Relaxed surfaces of BeGa2O4 (P21/m)

Miller indices refer to the conventional cell with roughly a = 7.8 Å, b = 3.0 Å, c = 7.9 Å, beta = 119.2°. A slab's termination, or an adsorbate's site, needn't be the most stable one. Unless it was free, the lattice is the bulk crystal's, which may come from another functional.

A (100) slab (4 Be, 8 Ga and 16 O atoms), relaxed in r2SCAN:
28
Lattice="3.0047 0 0 0 7.7414 0 0 0 26.2957" pbc="T T F"
O 2.254 2.326 7.218
O 2.254 7.405 7.626
Ga 0.751 3.048 7.873
Be 2.254 0.992 8.226
O 0.751 4.803 8.231
Ga 2.254 5.927 8.522
O 0.751 1.556 9.198
O 2.254 6.19 10.332
Ga 0.751 1.587 11.048
Be 0.751 6.29 11.043
O 2.254 2.529 11.625
O 0.751 7.727 11.905
O 0.751 5.038 12.127
Ga 2.254 4.158 12.595
Ga 0.751 7.357 13.701
O 2.254 6.477 14.169
O 2.254 3.788 14.391
O 0.751 1.245 14.67
Ga 2.254 2.186 15.248
Be 2.254 5.225 15.253
O 0.751 5.325 15.964
O 2.254 2.217 17.097
Ga 0.751 5.588 17.774
Be 0.751 2.782 18.07
O 2.254 6.712 18.064
Ga 2.254 0.725 18.422
O 0.751 4.11 18.67
O 0.751 1.447 19.078

A (100) slab with F added as an adsorbate (8 Be, 1 F, 16 Ga and 32 O atoms, net moment 1 μB), relaxed in r2SCAN with the first 40 atoms held:
57
Lattice="6.0093 0 0 0 7.7414 0 0 0 26.2957" pbc="T T F"
O 2.254 2.326 5.968
O 5.258 2.326 5.968
O 2.254 7.405 6.376
O 5.258 7.405 6.376
Ga 0.751 3.048 6.623
Ga 3.756 3.048 6.623
Be 2.254 0.992 6.976
Be 5.258 0.992 6.976
O 0.751 4.803 6.981
O 3.756 4.803 6.981
Ga 2.254 5.927 7.272
Ga 5.258 5.927 7.272
O 0.751 1.556 7.948
O 3.756 1.556 7.948
O 2.254 6.19 9.082
O 5.258 6.19 9.082
Ga 0.751 1.587 9.798
Ga 3.756 1.587 9.798
Be 0.751 6.29 9.793
Be 3.756 6.29 9.793
O 2.254 2.529 10.375
O 5.258 2.529 10.375
O 0.751 7.727 10.655
O 3.756 7.727 10.655
O 0.751 5.038 10.877
O 3.756 5.038 10.877
Ga 2.254 4.158 11.345
Ga 5.258 4.158 11.345
Ga 0.751 7.357 12.451
Ga 3.756 7.357 12.451
O 2.254 6.477 12.919
O 5.258 6.477 12.919
O 2.254 3.788 13.141
O 5.258 3.788 13.141
O 0.751 1.245 13.42
O 3.756 1.245 13.42
Ga 2.254 2.186 13.998
Ga 5.258 2.186 13.998
Be 2.254 5.225 14.003
Be 5.258 5.225 14.003
O 0.745 5.325 14.749
O 3.753 5.321 14.75
O 2.354 2.034 15.8
O 5.214 2.507 15.795
Ga 0.739 5.486 16.568
Ga 3.718 5.497 16.563
Be 3.804 2.52 16.655
Be 0.477 2.573 16.785
O 2.228 6.565 16.945
Ga 2.225 0.628 17.123
O 5.231 6.421 17.105
O 0.976 3.903 17.37
O 3.48 3.896 17.37
O 0.624 1.24 17.661
O 3.808 1.246 17.713
Ga 5.221 0.214 18.221
F 5.284 7.399 19.859

A (100) slab with F added as an adsorbate (8 Be, 1 F, 16 Ga and 32 O atoms, net moment 1 μB), relaxed in r2SCAN with the first 40 atoms held:
57
Lattice="6.0093 0 0 0 7.7414 0 0 0 26.2957" pbc="T T F"
O 2.254 2.326 5.968
O 5.258 2.326 5.968
O 2.254 7.405 6.376
O 5.258 7.405 6.376
Ga 0.751 3.048 6.623
Ga 3.756 3.048 6.623
Be 2.254 0.992 6.976
Be 5.258 0.992 6.976
O 0.751 4.803 6.981
O 3.756 4.803 6.981
Ga 2.254 5.927 7.272
Ga 5.258 5.927 7.272
O 0.751 1.556 7.948
O 3.756 1.556 7.948
O 2.254 6.19 9.082
O 5.258 6.19 9.082
Ga 0.751 1.587 9.798
Ga 3.756 1.587 9.798
Be 0.751 6.29 9.793
Be 3.756 6.29 9.793
O 2.254 2.529 10.375
O 5.258 2.529 10.375
O 0.751 7.727 10.655
O 3.756 7.727 10.655
O 0.751 5.038 10.877
O 3.756 5.038 10.877
Ga 2.254 4.158 11.345
Ga 5.258 4.158 11.345
Ga 0.751 7.357 12.451
Ga 3.756 7.357 12.451
O 2.254 6.477 12.919
O 5.258 6.477 12.919
O 2.254 3.788 13.141
O 5.258 3.788 13.141
O 0.751 1.245 13.42
O 3.756 1.245 13.42
Ga 2.254 2.186 13.998
Ga 5.258 2.186 13.998
Be 2.254 5.225 14.003
Be 5.258 5.225 14.003
O 0.75 5.329 14.761
O 3.758 5.319 14.776
O 2.318 2.29 15.792
O 5.202 2.454 15.809
Be 3.722 2.808 16.383
Be 0.826 2.531 16.644
Ga 0.787 5.512 16.57
Ga 3.737 5.551 16.591
O 2.254 6.576 17.031
O 5.275 6.442 17.13
O 0.993 3.915 17.393
O 3.548 3.939 17.395
O 0.736 1.273 17.618
Ga 5.369 0.22 18.197
Ga 2.162 0.276 18.177
O 3.772 0.81 18.675
F 0.773 7.291 19.361

A (100) slab (8 Be, 16 Ga and 32 O atoms), relaxed in r2SCAN with the first 40 atoms held:
56
Lattice="6.0093 0 0 0 7.7414 0 0 0 26.2957" pbc="T T F"
O 2.254 2.326 5.968
O 5.258 2.326 5.968
O 2.254 7.405 6.376
O 5.258 7.405 6.376
Ga 0.751 3.048 6.623
Ga 3.756 3.048 6.623
Be 2.254 0.992 6.976
Be 5.258 0.992 6.976
O 0.751 4.803 6.981
O 3.756 4.803 6.981
Ga 2.254 5.927 7.272
Ga 5.258 5.927 7.272
O 0.751 1.556 7.948
O 3.756 1.556 7.948
O 2.254 6.19 9.082
O 5.258 6.19 9.082
Ga 0.751 1.587 9.798
Ga 3.756 1.587 9.798
Be 0.751 6.29 9.793
Be 3.756 6.29 9.793
O 2.254 2.529 10.375
O 5.258 2.529 10.375
O 0.751 7.727 10.655
O 3.756 7.727 10.655
O 0.751 5.038 10.877
O 3.756 5.038 10.877
Ga 2.254 4.158 11.345
Ga 5.258 4.158 11.345
Ga 0.751 7.357 12.451
Ga 3.756 7.357 12.451
O 2.254 6.477 12.919
O 5.258 6.477 12.919
O 2.254 3.788 13.141
O 5.258 3.788 13.141
O 0.751 1.245 13.42
O 3.756 1.245 13.42
Ga 2.254 2.186 13.998
Ga 5.258 2.186 13.998
Be 2.254 5.225 14.003
Be 5.258 5.225 14.003
O 0.733 5.333 14.724
O 3.738 5.333 14.723
O 2.386 2.17 15.828
O 5.396 2.167 15.826
Ga 0.697 5.609 16.528
Ga 3.703 5.609 16.527
O 2.204 6.727 16.839
O 5.208 6.729 16.84
Be 0.429 2.833 16.945
Be 3.423 2.838 16.954
Ga 2.136 0.757 17.153
Ga 5.14 0.76 17.154
O 0.961 4.117 17.391
O 3.963 4.118 17.392
O 0.642 1.47 17.869
O 3.644 1.471 17.869

A (100) slab (8 Be, 16 Ga and 32 O atoms), relaxed in HSE06+D4 with the first 40 atoms held:
56
Lattice="6.0093 0 0 0 7.7414 0 0 0 26.2957" pbc="T T F"
O 2.254 2.326 5.968
O 5.258 2.326 5.968
O 2.254 7.405 6.376
O 5.258 7.405 6.376
Ga 0.751 3.048 6.623
Ga 3.756 3.048 6.623
Be 2.254 0.992 6.976
Be 5.258 0.992 6.976
O 0.751 4.803 6.981
O 3.756 4.803 6.981
Ga 2.254 5.927 7.272
Ga 5.258 5.927 7.272
O 0.751 1.556 7.948
O 3.756 1.556 7.948
O 2.254 6.19 9.082
O 5.258 6.19 9.082
Ga 0.751 1.587 9.798
Ga 3.756 1.587 9.798
Be 0.751 6.29 9.793
Be 3.756 6.29 9.793
O 2.254 2.529 10.375
O 5.258 2.529 10.375
O 0.751 7.727 10.655
O 3.756 7.727 10.655
O 0.751 5.038 10.877
O 3.756 5.038 10.877
Ga 2.254 4.158 11.345
Ga 5.258 4.158 11.345
Ga 0.751 7.357 12.451
Ga 3.756 7.357 12.451
O 2.254 6.477 12.919
O 5.258 6.477 12.919
O 2.254 3.788 13.141
O 5.258 3.788 13.141
O 0.751 1.245 13.42
O 3.756 1.245 13.42
Ga 2.254 2.186 13.998
Ga 5.258 2.186 13.998
Be 2.254 5.225 14.003
Be 5.258 5.225 14.003
O 0.751 5.324 14.696
O 3.756 5.324 14.696
O 2.254 2.224 15.835
O 5.258 2.224 15.835
Ga 0.751 5.596 16.495
Ga 3.756 5.596 16.495
Be 0.751 2.787 16.798
Be 3.756 2.787 16.798
O 2.254 6.724 16.767
O 5.258 6.724 16.767
Ga 2.254 0.732 17.141
Ga 5.258 0.732 17.141
O 0.751 4.116 17.384
O 3.756 4.116 17.384
O 0.751 1.447 17.792
O 3.756 1.447 17.792

A (100) slab with F added as an adsorbate (8 Be, 1 F, 16 Ga and 32 O atoms, net moment 1 μB), relaxed in HSE06+D4 with the first 40 atoms held:
57
Lattice="6.0093 0 0 0 7.7414 0 0 0 26.2957" pbc="T T F"
O 2.254 2.326 5.968
O 5.258 2.326 5.968
O 2.254 7.405 6.376
O 5.258 7.405 6.376
Ga 0.751 3.048 6.623
Ga 3.756 3.048 6.623
Be 2.254 0.992 6.976
Be 5.258 0.992 6.976
O 0.751 4.803 6.981
O 3.756 4.803 6.981
Ga 2.254 5.927 7.272
Ga 5.258 5.927 7.272
O 0.751 1.556 7.948
O 3.756 1.556 7.948
O 2.254 6.19 9.082
O 5.258 6.19 9.082
Ga 0.751 1.587 9.798
Ga 3.756 1.587 9.798
Be 0.751 6.29 9.793
Be 3.756 6.29 9.793
O 2.254 2.529 10.375
O 5.258 2.529 10.375
O 0.751 7.727 10.655
O 3.756 7.727 10.655
O 0.751 5.038 10.877
O 3.756 5.038 10.877
Ga 2.254 4.158 11.345
Ga 5.258 4.158 11.345
Ga 0.751 7.357 12.451
Ga 3.756 7.357 12.451
O 2.254 6.477 12.919
O 5.258 6.477 12.919
O 2.254 3.788 13.141
O 5.258 3.788 13.141
O 0.751 1.245 13.42
O 3.756 1.245 13.42
Ga 2.254 2.186 13.998
Ga 5.258 2.186 13.998
Be 2.254 5.225 14.003
Be 5.258 5.225 14.003
O 0.741 5.331 14.734
O 3.75 5.313 14.744
O 2.424 2.003 15.775
O 5.208 2.521 15.794
Ga 0.733 5.47 16.547
Ga 3.701 5.507 16.541
Be 3.8 2.485 16.618
Be 0.426 2.597 16.816
O 2.216 6.568 16.914
Ga 2.22 0.633 17.087
O 5.222 6.394 17.096
O 1.027 3.892 17.316
O 3.471 3.881 17.355
O 0.615 1.234 17.617
O 3.807 1.231 17.693
Ga 5.22 0.203 18.187
F 5.306 7.393 19.828
